Relaxed structures from a DFT study of interstitial H near the interface of SiO2 on the polar faces of 4H-SiC

They can include metastable forms and reference structures, such as a clean host or a free molecule. Learned potentials proposed many of the starting structures, and made any amorphous part.

A periodic cell (C91H9O63Si120, net moment 1 μB), relaxed in r2SCAN:
283
Lattice="11.0972 0 0 -0.4268 11.089 0 -0.8096 0.6209 25.9901" pbc="T T T"
C 4.044 4.637 0.529
C 10.816 0.136 0.743
C 4.915 1.627 0.658
C 1.873 2.394 0.748
C 9.985 3.068 0.742
C 6.138 6.854 0.708
C 3.147 7.618 0.657
C 8.256 9.021 0.7
C 2.291 10.562 0.745
C 7.848 0.909 0.768
C 7.02 3.874 0.767
C 1.052 5.377 0.841
C 9.204 6.071 0.775
C 0.168 8.308 0.809
C 5.281 9.799 0.806
Si 3.612 2.901 1.243
Si 0.607 3.635 1.345
Si 8.729 4.326 1.346
Si 5.728 5.117 1.297
Si 2.773 5.866 1.272
Si 7.851 7.307 1.332
Si 4.855 8.07 1.347
Si 1.437 0.673 1.365
Si 9.616 1.39 1.426
Si 6.571 2.179 1.369
Si -0.209 6.593 1.439
Si 1.876 8.825 1.353
Si 9.965 9.514 1.364
Si 7.005 10.237 1.377
Si 4.01 11.036 1.363
C 1.452 0.674 3.247
C 6.578 2.147 3.246
C 3.608 2.899 3.169
C 0.611 3.623 3.239
C 8.731 4.364 3.234
C 5.726 5.107 3.202
C 2.777 5.853 3.192
C 7.871 7.314 3.226
C 4.87 8.066 3.234
C 1.895 8.811 3.24
C 4.018 11.033 3.244
C 9.57 1.396 3.281
C -0.229 6.588 3.296
C 9.986 9.532 3.25
C 7.011 10.277 3.252
Si 2.333 4.13 3.832
Si 7.437 5.591 3.849
Si 6.153 0.423 3.874
Si 3.169 1.18 3.856
Si 0.192 1.908 3.89
Si 8.286 2.643 3.876
Si 5.298 3.387 3.852
Si 10.437 4.855 3.88
Si 4.458 6.34 3.859
Si 1.492 7.077 3.868
Si 9.574 7.81 3.887
Si 6.581 8.548 3.866
Si 3.597 9.304 3.875
Si 0.605 10.033 3.877
Si 8.714 10.756 3.895
C 2.333 4.125 5.742
C 7.439 5.596 5.745
C 6.159 0.419 5.763
C 3.173 1.175 5.76
C 0.186 1.903 5.774
C 8.29 2.637 5.761
C 5.304 3.383 5.751
C 10.435 4.854 5.764
C 4.457 6.345 5.754
C 1.487 7.079 5.76
C 9.575 7.815 5.772
C 6.583 8.557 5.757
C 3.602 9.304 5.769
C 0.613 10.034 5.773
C 8.718 10.764 5.776
Si 1.469 0.674 6.398
Si 9.57 1.402 6.383
Si 6.58 2.141 6.38
Si 3.604 2.894 6.392
Si 0.629 3.632 6.378
Si 8.724 4.364 6.373
Si 5.729 5.112 6.373
Si 2.757 5.846 6.391
Si -0.225 6.583 6.374
Si 7.861 7.325 6.373
Si 4.879 8.068 6.39
Si 1.9 8.803 6.396
Si 10.002 9.538 6.4
Si 7.009 10.279 6.399
Si 4.026 11.028 6.397
C 7.859 7.334 8.248
C 1.471 0.678 8.291
C 9.572 1.398 8.258
C 6.579 2.132 8.264
C 3.609 2.89 8.29
C 0.637 3.632 8.259
C 8.727 4.362 8.252
C 5.726 5.115 8.255
C 2.755 5.847 8.288
C -0.219 6.587 8.252
C 4.881 8.07 8.28
C 1.901 8.804 8.286
C 10.006 9.541 8.286
C 7.011 10.284 8.291
C 4.029 11.027 8.293
Si 6.991 3.862 8.847
Si 9.159 6.117 8.837
Si 7.871 0.923 8.92
Si 4.879 1.658 8.944
Si 1.904 2.407 8.928
Si 10.034 3.112 8.856
Si 4.03 4.614 8.925
Si 1.047 5.351 8.915
Si 6.161 6.836 8.9
Si 3.183 7.572 8.926
Si 0.192 8.307 8.908
Si 8.293 9.05 8.91
Si 5.305 9.791 8.93
Si 2.325 10.53 8.921
Si -0.67 11.273 8.912
C 10.048 3.101 10.719
C 6.983 3.854 10.699
C 9.159 6.124 10.686
C 7.876 0.928 10.832
C 1.905 2.416 10.835
C 4.036 4.616 10.832
C 1.048 5.349 10.826
C 6.164 6.836 10.796
C 3.189 7.576 10.83
C 0.19 8.302 10.8
C 8.294 9.05 10.805
C 5.307 9.792 10.833
C 2.323 10.532 10.809
C -0.672 11.281 10.806
C 4.878 1.658 10.873
Si 8.73 4.36 11.117
Si 1.468 0.682 11.418
Si 5.769 5.098 11.401
Si -0.26 6.567 11.409
Si 7.88 7.305 11.402
Si 1.894 8.807 11.43
Si 10.011 9.549 11.408
Si 7.019 10.285 11.449
Si 9.584 1.432 11.463
Si 6.604 2.169 11.462
Si 3.599 2.908 11.506
Si 0.601 3.628 11.465
Si 2.762 5.852 11.463
Si 4.899 8.068 11.473
Si 4.018 11.006 11.485
C 8.738 4.344 12.841
C 1.475 0.685 13.275
C 5.815 5.087 13.281
C -0.286 6.54 13.312
C 7.9 7.277 13.299
C 1.878 8.805 13.307
C 10.015 9.565 13.279
C 7.022 10.284 13.337
C 9.583 1.458 13.443
C 6.618 2.181 13.398
C 0.565 3.633 13.419
C 2.783 5.868 13.367
C 4.918 8.064 13.415
C 4.018 10.989 13.405
C 3.583 2.928 13.469
Si 7.635 5.445 13.814
Si 8.355 2.885 13.899
Si 10.195 4.8 13.867
Si 4.555 6.308 13.931
Si 1.42 7.08 13.909
Si 9.595 7.822 13.865
Si 0.617 10.053 13.899
Si 8.728 10.783 13.946
Si 6.169 0.429 13.969
Si 3.162 1.155 13.97
Si 0.224 1.882 14.003
Si 5.347 3.42 13.975
Si 2.25 4.203 14.045
Si 6.661 8.533 13.978
Si 3.558 9.227 14.043
C 8.718 4.414 15.166
H 1.259 7.157 15.355
O 9.537 7.954 15.497
O 0.67 10.222 15.546
O 6.061 0.401 15.585
O 2.958 1.037 15.602
O 5.514 3.639 15.608
O 4.8 6.183 15.562
O 6.986 8.571 15.613
O 8.732 10.525 15.58
O 0.428 1.673 15.665
O 2.009 4.493 15.66
O 3.344 8.963 15.666
Si 8.484 9.014 16.149
Si 1.53 0.558 16.229
H 8.699 4.454 16.251
Si 5.199 4.935 16.529
Si 6.223 0.735 17.14
H 10.402 1.737 17.106
Si 2.413 5.158 17.089
O 2.454 6.772 17.092
Si 3.091 8.267 17.124
O 7.449 1.775 17.293
O 3.892 4.597 17.418
O 4.886 1.46 17.713
O 6.29 5.311 17.656
O 8.749 8.959 17.719
O 1.642 0.434 17.83
O 4.543 8.195 17.822
O 6.079 10.41 17.892
O 10.003 1.498 17.955
O 2.091 9.124 18.067
O 1.502 4.605 18.3
Si 8.596 2.131 18.374
O 8.717 3.754 18.504
O 8.95 6.467 18.683
Si 5.583 9.076 18.676
Si 8.399 7.974 18.949
Si 1.473 10.343 18.936
Si 4.576 2.227 19.109
O 6.788 8.077 19.086
O 3.018 2.616 19.234
Si 5.901 5.048 19.25
O 5.517 3.488 19.379
Si 8.712 5.059 19.467
Si 1.903 3.71 19.604
H 4.851 5.934 19.739
O 0.065 10.024 19.65
O 8.135 1.425 19.76
O 4.86 9.57 20.026
O 0.547 2.958 20.081
O 7.247 5.228 20.137
O 2.501 10.701 20.155
O 4.991 1.175 20.253
O 9.093 8.538 20.283
O 9.823 4.828 20.613
Si 4.046 10.8 20.666
O 2.45 4.67 20.825
Si -0.991 9.674 20.822
Si -0.48 3.536 21.2
Si 8.654 1.135 21.257
O 9.224 10.943 21.301
O 9.555 2.427 21.671
O 0.988 6.646 21.763
Si 1.65 5.208 22.141
O -0.186 9.032 22.082
O 7.343 0.916 22.203
O 4.436 10.764 22.235
O 0.482 4.096 22.382
Si 0.137 7.605 22.75
O 9.809 6.866 23.081
Si 5.607 11.538 23.065
O 2.496 5.483 23.5
O 5.311 1.616 23.901
O 8.149 4.579 24.065
O 1.047 7.769 24.104
O 4.05 3.685 24.242
Si 9.238 5.846 24.185
O 6.078 10.547 24.233
O 2.685 1.495 24.338
O 9.622 2.125 24.297
O 5.03 5.989 24.313
O 3.874 8.178 24.295
O 6.673 8.198 24.32
O 2.189 10.02 24.299
O 8.653 10.431 24.326
O -0.071 11.394 24.325
O -0.687 4.744 24.569
Si 3.638 5.168 24.617
Si 4.087 2.189 24.767
Si 5.275 7.508 24.832
Si 2.353 8.493 24.787
Si 7.281 9.672 24.832
Si 9.963 0.63 24.873
Si 9.245 3.586 24.873
Si 1.438 11.306 24.885
O 8.723 6.862 25.346
O 7.408 1.691 25.482
H 1.021 3.023 25.64
H 6.252 4.464 25.662
H 0.259 6.028 25.745
H -0.659 8.87 25.704
H 4.49 10.434 25.702

A periodic cell (C91H9O63Si120, charge +1), relaxed in HSE06:
283
Lattice="11.0972 0 0 -0.4268 11.089 0 -0.8096 0.6209 25.9901" pbc="T T T"
C 4.05 4.626 0.517
C 4.927 1.625 0.65
C 3.15 7.607 0.647
C 7.953 1.042 0.743
C 6.142 6.855 0.708
C 8.26 9.027 0.707
C 10.84 0.109 0.77
C 1.884 2.371 0.756
C 10.007 3.054 0.784
C 7.022 3.883 0.785
C 0.976 5.311 0.774
C 9.17 6.062 0.819
C 0.17 8.285 0.811
C 5.292 9.808 0.781
C 2.311 10.545 0.756
Si 3.625 2.884 1.246
Si 2.777 5.845 1.229
Si 5.731 5.122 1.31
Si 4.87 8.081 1.347
Si 7.021 10.321 1.285
Si 1.453 0.649 1.385
Si 6.586 2.168 1.365
Si 0.601 3.555 1.388
Si 8.722 4.312 1.406
Si 7.836 7.323 1.361
Si 1.882 8.815 1.363
Si 9.965 9.499 1.391
Si 4.026 11.036 1.368
Si 9.623 1.357 1.51
Si -0.25 6.597 1.464
C 2.747 5.838 3.145
C 6.586 2.147 3.243
C 3.615 2.892 3.165
C 5.721 5.107 3.202
C 7.868 7.315 3.236
C 4.87 8.068 3.221
C 1.897 8.801 3.239
C 7.026 10.31 3.195
C 4.027 11.031 3.242
C 1.463 0.664 3.259
C 9.596 1.388 3.336
C 0.615 3.613 3.254
C 8.728 4.353 3.267
C -0.231 6.57 3.299
C 9.991 9.519 3.264
Si 2.339 4.117 3.834
Si 4.449 6.339 3.841
Si 6.584 8.57 3.845
Si 6.163 0.425 3.87
Si 3.179 1.173 3.864
Si 0.206 1.892 3.924
Si 8.29 2.629 3.9
Si 5.303 3.382 3.854
Si 10.436 4.84 3.901
Si 7.43 5.591 3.864
Si 1.49 7.072 3.867
Si 9.57 7.805 3.901
Si 3.6 9.305 3.875
Si 0.61 10.024 3.889
Si 8.717 10.749 3.907
C 5.308 3.378 5.746
C 2.339 4.121 5.734
C 7.437 5.593 5.747
C 4.45 6.341 5.733
C 6.585 8.563 5.736
C 6.164 0.414 5.755
C 3.18 1.169 5.759
C 0.198 1.896 5.791
C 8.291 2.629 5.772
C 10.439 4.846 5.77
C 1.489 7.07 5.75
C 9.579 7.805 5.773
C 3.602 9.301 5.761
C 0.616 10.027 5.775
C 8.719 10.753 5.78
Si 1.478 0.667 6.408
Si 9.575 1.393 6.39
Si 6.58 2.134 6.384
Si 3.609 2.888 6.393
Si 0.636 3.626 6.387
Si 8.723 4.358 6.379
Si 5.725 5.108 6.368
Si 2.759 5.841 6.39
Si -0.221 6.576 6.378
Si 7.859 7.325 6.369
Si 4.88 8.066 6.378
Si 1.903 8.797 6.396
Si 10.005 9.53 6.406
Si 7.01 10.276 6.402
Si 4.032 11.024 6.397
C 8.729 4.357 8.249
C 5.724 5.111 8.243
C -0.214 6.581 8.246
C 7.859 7.332 8.237
C 1.477 0.67 8.291
C 9.575 1.39 8.256
C 6.578 2.125 8.259
C 3.611 2.884 8.285
C 0.643 3.627 8.258
C 2.757 5.84 8.28
C 4.884 8.064 8.266
C 1.904 8.796 8.279
C 10.009 9.535 8.283
C 7.011 10.279 8.287
C 4.032 11.02 8.286
Si 6.989 3.857 8.838
Si 9.16 6.115 8.828
Si 7.872 0.917 8.919
Si 4.88 1.651 8.944
Si 1.908 2.401 8.928
Si 10.038 3.105 8.852
Si 4.032 4.607 8.921
Si 1.05 5.345 8.915
Si 6.162 6.831 8.893
Si 3.187 7.565 8.92
Si 0.195 8.3 8.905
Si 8.294 9.046 8.907
Si 5.306 9.784 8.926
Si 2.329 10.522 8.919
Si -0.666 11.266 8.911
C 10.052 3.093 10.708
C 6.982 3.847 10.684
C 9.161 6.121 10.671
C 7.877 0.923 10.824
C 1.907 2.41 10.828
C 4.037 4.609 10.822
C 1.051 5.342 10.818
C 6.165 6.83 10.784
C 3.192 7.567 10.82
C 0.193 8.295 10.79
C 8.294 9.045 10.796
C 5.308 9.784 10.825
C 2.326 10.524 10.803
C -0.669 11.274 10.797
C 4.879 1.65 10.867
Si 8.731 4.354 11.092
Si 1.471 0.675 11.409
Si 5.771 5.092 11.389
Si -0.259 6.561 11.399
Si 7.881 7.299 11.389
Si 1.896 8.799 11.42
Si 10.013 9.542 11.396
Si 7.019 10.28 11.441
Si 9.586 1.426 11.455
Si 6.605 2.164 11.452
Si 3.6 2.901 11.501
Si 0.603 3.621 11.459
Si 2.764 5.843 11.455
Si 4.901 8.06 11.466
Si 4.021 10.998 11.481
C 8.74 4.337 12.814
C 1.476 0.678 13.263
C 5.818 5.081 13.266
C -0.284 6.531 13.296
C 7.902 7.268 13.282
C 1.879 8.795 13.292
C 10.017 9.557 13.263
C 7.021 10.279 13.327
C 9.583 1.453 13.427
C 6.621 2.177 13.38
C 0.564 3.626 13.409
C 2.785 5.858 13.356
C 4.92 8.055 13.404
C 4.02 10.98 13.401
C 3.583 2.922 13.459
Si 10.194 4.792 13.843
Si 7.639 5.435 13.79
Si 9.597 7.813 13.845
Si 8.356 2.881 13.872
Si 4.556 6.297 13.919
Si 1.422 7.07 13.894
Si 0.619 10.045 13.882
Si 8.73 10.775 13.927
Si 6.171 0.429 13.964
Si 3.162 1.148 13.958
Si 0.224 1.873 13.991
Si 5.349 3.414 13.958
Si 2.247 4.196 14.04
Si 6.666 8.526 13.96
Si 3.557 9.214 14.032
C 8.72 4.406 15.13
H 1.265 7.14 15.342
O 4.794 6.161 15.548
O 9.542 7.944 15.475
O 0.673 10.214 15.526
O 6.066 0.443 15.581
O 2.955 1.031 15.588
O 5.513 3.629 15.588
O 6.996 8.563 15.591
O 8.738 10.515 15.557
O 0.426 1.657 15.651
O 1.996 4.486 15.657
O 3.333 8.94 15.65
Si 8.492 9.005 16.122
Si 1.531 0.545 16.21
H 8.702 4.447 16.214
Si 5.188 4.914 16.513
Si 6.223 0.753 17.141
H 10.403 1.757 17.084
Si 2.406 5.14 17.088
O 2.448 6.754 17.091
Si 3.084 8.248 17.109
O 7.454 1.779 17.322
O 3.883 4.573 17.404
O 6.273 5.278 17.649
O 4.893 1.47 17.743
O 8.757 8.954 17.692
O 4.537 8.195 17.802
O 1.227 11.5 17.812
O 10.025 1.556 17.95
O 6.068 10.416 17.87
O 2.087 9.1 18.062
O 1.515 4.597 18.328
Si 8.612 2.162 18.376
O 8.72 3.784 18.512
Si 5.58 9.078 18.644
O 8.952 6.489 18.711
Si 8.395 7.997 18.933
Si 1.491 10.329 18.924
Si 4.56 2.223 19.138
O 6.788 8.087 19.057
Si 5.874 5.046 19.241
O 2.996 2.603 19.278
O 5.479 3.495 19.421
Si 8.69 5.081 19.477
Si 1.895 3.71 19.637
H 4.829 5.948 19.715
O 0.084 10.031 19.657
O 8.181 1.468 19.777
O 4.871 9.562 20
O 7.218 5.237 20.129
O 0.539 3.019 20.192
O 2.517 10.669 20.152
O 4.971 1.172 20.285
O 9.071 8.594 20.266
O 9.78 4.864 20.649
Si 4.063 10.776 20.663
Si -0.999 9.711 20.798
O 2.452 4.653 20.875
Si 8.679 1.174 21.273
Si -0.515 3.607 21.277
O 9.256 10.987 21.314
O 9.548 2.469 21.736
O 1.075 6.704 21.746
O -0.219 9.038 22.076
O 7.362 0.94 22.209
Si 1.669 5.238 22.157
O 4.508 10.698 22.224
O 0.407 4.242 22.483
Si 0.189 7.64 22.702
Si 5.626 11.54 23.053
O 9.965 6.79 23.186
O 2.502 5.505 23.53
O 5.249 1.595 23.837
O 8.847 4.442 24.111
O 1.086 7.779 24.105
O 4.059 3.684 24.23
O 9.74 2.025 24.328
O 5.065 5.978 24.322
O 3.899 8.15 24.284
O 6.654 8.241 24.302
O 2.265 10.03 24.299
O 6.15 10.652 24.29
O -0.021 11.258 24.341
O 2.656 1.514 24.361
Si 9.482 5.892 24.411
O 8.697 10.365 24.355
Si 3.668 5.163 24.619
Si 4.082 2.186 24.754
H 0.53 6.535 24.82
Si 5.3 7.502 24.835
Si 2.416 8.517 24.797
Si 7.291 9.677 24.845
Si 1.479 11.29 24.904
Si 9.613 11.621 24.901
Si 8.78 3.095 25.07
O -0.057 5.83 25.26
O 7.433 2.136 25.355
O 8.534 6.748 25.367
H 1.004 2.985 25.651
H 6.239 4.49 25.681
H -0.672 8.879 25.707
H 4.461 10.439 25.678

A periodic cell (C91H9O63Si120, net moment 1 μB), relaxed in HSE06:
283
Lattice="11.0972 0 0 -0.4268 11.089 0 -0.8096 0.6209 25.9901" pbc="T T T"
C 4.045 4.641 0.525
C 4.918 1.632 0.662
C 6.135 6.864 0.72
C 3.147 7.627 0.658
C 8.255 9.038 0.716
C 10.825 0.134 0.777
C 7.925 1.031 0.776
C 1.874 2.383 0.761
C 9.962 3.06 0.77
C 7.01 3.89 0.804
C 9.195 6.054 0.805
C 0.162 8.306 0.825
C 5.284 9.816 0.796
C 2.295 10.562 0.767
C 1.033 5.364 0.999
Si 3.611 2.901 1.247
Si 2.77 5.87 1.244
Si 0.584 3.609 1.317
Si 5.721 5.131 1.317
Si 7.849 7.318 1.34
Si 7.009 10.323 1.302
Si 1.44 0.671 1.391
Si 6.572 2.176 1.384
Si 8.718 4.322 1.405
Si 4.857 8.09 1.351
Si 1.874 8.825 1.367
Si 9.963 9.516 1.389
Si 4.013 11.044 1.373
Si 9.607 1.38 1.508
Si -0.231 6.601 1.463
C 3.608 2.904 3.171
C 0.603 3.614 3.241
C 5.72 5.119 3.215
C 2.773 5.859 3.185
C 7.869 7.322 3.231
C 4.869 8.079 3.233
C 1.893 8.813 3.25
C 7.019 10.316 3.21
C 1.454 0.674 3.268
C 9.587 1.4 3.341
C 6.576 2.158 3.261
C 8.724 4.365 3.274
C -0.239 6.594 3.321
C 9.984 9.534 3.27
C 4.02 11.041 3.251
Si 2.324 4.133 3.824
Si 6.584 8.575 3.842
Si 6.155 0.433 3.875
Si 3.171 1.185 3.863
Si 0.198 1.91 3.918
Si 8.285 2.642 3.901
Si 5.295 3.395 3.858
Si 10.439 4.852 3.891
Si 7.431 5.601 3.863
Si 4.454 6.352 3.859
Si 1.489 7.079 3.87
Si 9.568 7.817 3.902
Si 3.596 9.312 3.878
Si 0.605 10.035 3.89
Si 8.713 10.762 3.907
C 2.333 4.129 5.737
C 6.583 8.57 5.742
C 6.159 0.422 5.763
C 3.175 1.178 5.764
C 0.192 1.904 5.796
C 8.287 2.639 5.779
C 5.302 3.388 5.755
C 10.436 4.854 5.773
C 7.435 5.602 5.753
C 4.454 6.352 5.753
C 1.487 7.081 5.761
C 9.572 7.817 5.782
C 3.599 9.309 5.77
C 0.612 10.036 5.782
C 8.714 10.763 5.786
Si 1.472 0.676 6.405
Si 9.571 1.403 6.388
Si 6.576 2.143 6.383
Si 3.602 2.898 6.391
Si 0.632 3.634 6.383
Si 8.722 4.367 6.376
Si 5.725 5.117 6.372
Si 2.756 5.848 6.388
Si -0.225 6.584 6.373
Si 7.856 7.334 6.37
Si 4.879 8.075 6.382
Si 1.899 8.805 6.397
Si 10.001 9.54 6.405
Si 7.007 10.283 6.4
Si 4.027 11.032 6.396
C -0.219 6.587 8.249
C 7.855 7.338 8.243
C 1.473 0.677 8.295
C 9.571 1.397 8.26
C 6.575 2.131 8.264
C 3.607 2.891 8.289
C 0.639 3.633 8.261
C 8.726 4.363 8.254
C 5.722 5.117 8.252
C 2.754 5.846 8.284
C 4.881 8.072 8.273
C 1.901 8.804 8.285
C 10.005 9.542 8.287
C 7.008 10.285 8.291
C 4.028 11.027 8.291
Si 6.987 3.862 8.839
Si 9.157 6.12 8.827
Si 7.869 0.923 8.918
Si 4.876 1.657 8.942
Si 1.904 2.407 8.927
Si 10.035 3.111 8.851
Si 4.028 4.613 8.92
Si 1.047 5.351 8.912
Si 6.158 6.837 8.893
Si 3.183 7.571 8.918
Si 0.192 8.306 8.903
Si 8.29 9.051 8.906
Si 5.302 9.791 8.926
Si 2.325 10.529 8.918
Si -0.67 11.273 8.911
C 10.049 3.096 10.71
C 6.979 3.85 10.688
C 9.158 6.124 10.674
C 7.874 0.926 10.827
C 1.904 2.413 10.831
C 4.034 4.612 10.825
C 1.048 5.345 10.82
C 6.161 6.834 10.787
C 3.189 7.572 10.822
C 0.189 8.298 10.792
C 8.291 9.049 10.798
C 5.305 9.789 10.828
C 2.322 10.528 10.805
C -0.673 11.278 10.801
C 4.876 1.654 10.869
Si 8.729 4.357 11.092
Si 1.467 0.679 11.409
Si 5.768 5.095 11.388
Si -0.262 6.564 11.396
Si 7.878 7.302 11.387
Si 1.893 8.803 11.418
Si 10.009 9.546 11.395
Si 7.017 10.283 11.439
Si 9.583 1.429 11.455
Si 6.602 2.167 11.451
Si 3.597 2.904 11.499
Si 0.599 3.624 11.456
Si 2.761 5.847 11.451
Si 4.897 8.064 11.464
Si 4.017 11.002 11.48
C 8.737 4.338 12.815
C 1.472 0.679 13.266
C 5.816 5.082 13.267
C -0.287 6.531 13.294
C 7.899 7.269 13.281
C 1.876 8.797 13.292
C 10.013 9.559 13.263
C 7.019 10.28 13.326
C 9.58 1.453 13.431
C 6.618 2.178 13.383
C 0.561 3.626 13.409
C 2.783 5.861 13.354
C 4.917 8.057 13.404
C 4.016 10.982 13.401
C 3.581 2.922 13.459
Si 10.191 4.793 13.842
Si 7.636 5.437 13.789
Si 9.594 7.813 13.841
Si 8.354 2.882 13.873
Si 4.554 6.299 13.917
Si 1.418 7.072 13.89
Si 0.615 10.046 13.881
Si 8.727 10.774 13.928
Si 6.168 0.427 13.959
Si 3.158 1.148 13.961
Si 0.222 1.873 13.993
Si 5.346 3.416 13.958
Si 2.247 4.196 14.03
Si 6.663 8.526 13.957
Si 3.554 9.217 14.03
C 8.717 4.408 15.13
H 1.258 7.141 15.337
O 4.797 6.165 15.546
O 9.54 7.94 15.471
O 0.668 10.21 15.526
O 6.066 0.424 15.575
O 2.948 1.026 15.592
O 5.51 3.631 15.589
O 2.003 4.483 15.646
O 6.992 8.557 15.587
O 8.734 10.508 15.559
O 0.423 1.654 15.655
O 3.329 8.945 15.65
Si 8.488 8.996 16.12
Si 1.525 0.539 16.216
H 8.7 4.449 16.215
Si 5.191 4.919 16.513
Si 6.228 0.728 17.135
H 10.401 1.737 17.09
Si 2.408 5.142 17.073
O 2.441 6.754 17.076
Si 3.078 8.248 17.105
O 7.456 1.755 17.312
O 3.885 4.585 17.403
O 6.28 5.277 17.647
O 4.897 1.442 17.733
O 8.753 8.93 17.688
O 4.531 8.181 17.795
O 1.212 11.482 17.818
O 10.019 1.517 17.949
O 6.077 10.39 17.86
O 2.08 9.091 18.061
O 1.506 4.587 18.294
Si 8.608 2.131 18.376
O 8.721 3.753 18.499
Si 5.581 9.057 18.638
O 8.956 6.456 18.696
Si 8.393 7.963 18.925
Si 1.475 10.311 18.935
O 6.783 8.055 19.041
Si 4.573 2.205 19.125
O 3.016 2.606 19.245
Si 5.893 5.026 19.24
O 5.505 3.47 19.393
Si 8.707 5.049 19.469
Si 1.907 3.706 19.601
H 4.846 5.917 19.728
O 0.079 9.997 19.676
O 8.168 1.438 19.773
O 4.869 9.55 19.987
O 0.563 2.973 20.127
O 7.238 5.209 20.125
O 2.516 10.659 20.147
O 4.969 1.156 20.276
O 9.064 8.552 20.256
O 9.81 4.808 20.624
Si 4.06 10.76 20.66
O 2.446 4.673 20.82
Si 10.093 9.652 20.824
Si -0.486 3.536 21.222
Si 8.671 1.128 21.269
O 9.229 10.932 21.303
O 9.583 2.409 21.7
O 0.992 6.652 21.778
Si 1.682 5.234 22.133
O -0.254 8.979 22.095
O 7.351 0.926 22.203
O 4.508 10.68 22.214
O 0.475 4.131 22.423
Si 0.113 7.575 22.785
O 9.827 6.77 23.138
Si 5.615 11.527 23.057
O 2.532 5.468 23.485
O 5.222 1.582 23.819
H 0.043 4.472 24.006
O 8.403 4.425 24.064
O 1.059 7.805 24.097
O 9.648 2.068 24.326
O 4.09 3.692 24.257
Si 9.396 5.731 24.31
O 5.053 5.997 24.325
O 3.874 8.166 24.302
O 6.662 8.232 24.335
O 2.243 10.047 24.322
O 6.135 10.634 24.285
O -0.043 11.345 24.343
O 2.65 1.534 24.372
O 8.682 10.403 24.363
Si 3.664 5.171 24.626
O -0.306 4.999 24.75
Si 4.082 2.19 24.766
Si 5.277 7.519 24.848
Si 2.36 8.51 24.792
Si 7.293 9.682 24.856
Si 1.46 11.311 24.914
Si 9.583 11.677 24.906
Si 8.64 3.126 25.051
O 7.351 2.106 25.383
O 8.691 6.713 25.383
H 1.015 2.974 25.657
H 6.225 4.5 25.7
H -0.667 8.869 25.722
H 4.449 10.443 25.693
